Computed properties of Zn2HgPI3 (Pm)

This crystal was derived from Cd2HgAsI3 (Pm; itself a constructed crystal) by replacing Cd by Zn, then replacing As by P.

How was it computed?
r2SCAN: meta-GGA DFT (our DFT code), gave the structure
HSE06: hybrid DFT (VASP), relaxed for itself
PBEsol: plane-wave DFT (our DFT code), relaxed for itself

Computing times, on virtual CPUs of a shared AMD EPYC server
Method | k-points | One run
r2SCAN (our DFT code) | 4×6×4 | 69 s on 1 CPU
PBEsol (our DFT code) | 4×6×4 | 44 s on 1 CPU
TASK (GPAW) | 4×6×4 | not given
r2SCAN+SOC (our DFT code) | 4×6×4 | 2.6 min on 2 CPUs
r2SCAN0 (VASP) | 2×3×2 | not given
HSE06 (VASP) | 2×4×2 | not given
One run is the wall time to compute the 7-atom cell from scratch, at fixed geometry with those k-points, plus any analysis of its bands, orbitals and charges, which differs between methods. Semilocal runs correct the energies, forces and stresses of HSE06 (VASP) for a coarse k-mesh, and a single run's time leaves them out.

Spin-orbit coupling is left out of the properties listed below, though the crystal holds Hg and I. The formation energy's elemental references include the I2 molecule and orthorhombic P. The HSE06 k-mesh is coarse, which can put its gap about 0.1 eV off.

Where are the atoms?
The crystal is monoclinic (Pm). Its primitive cell in POSCAR format:
Zn2HgPI3
1.0
-0.0824 7.0553 0
0 0 -4.3899
-7.5613 0 0
P Zn I Hg
1 2 3 1
Direct
0.0889 0.5 0.1239
0.9515 0.5 0.4023
0.4178 0.5 0.1345
0.5575 0 0.9557
0.0679 0 0.5893
0.5801 0.5 0.4455
0.0064 0 0.0184

Zn has 3 I at 2.63 to 2.75 and 1 P at 2.31 to 2.32 Å; Hg has 2 I at 3.21 to 3.27 and 2 P at 2.41 Å.

What is known of its stability?
At 0 K, r2SCAN finds no imaginary vibration at the zone centre.

What does the calculation predict?
Property | r2SCAN | HSE06 | PBEsol
Band gap (eV) | 1.89 | 2.30 | 1.35
Formation energy (eV/atom) | −0.569 | −0.542 | −0.488
Volume per atom (Å³) | 33.46 | 34.17 | 31.99
Mean static permittivity | n/a | n/a | 9.7
Bulk modulus (GPa) | n/a | n/a | 21
Harmonic-mean electron mass (m_e) | 0.215 | 0.209 | 0.175

In r2SCAN the gap is direct; the valence edge is mainly P p. r2SCAN0 typically makes a semiconductor's gap 0.7 eV too wide. The hybrid r2SCAN0 in the program VASP disagrees on the band gap, giving 3.39 eV.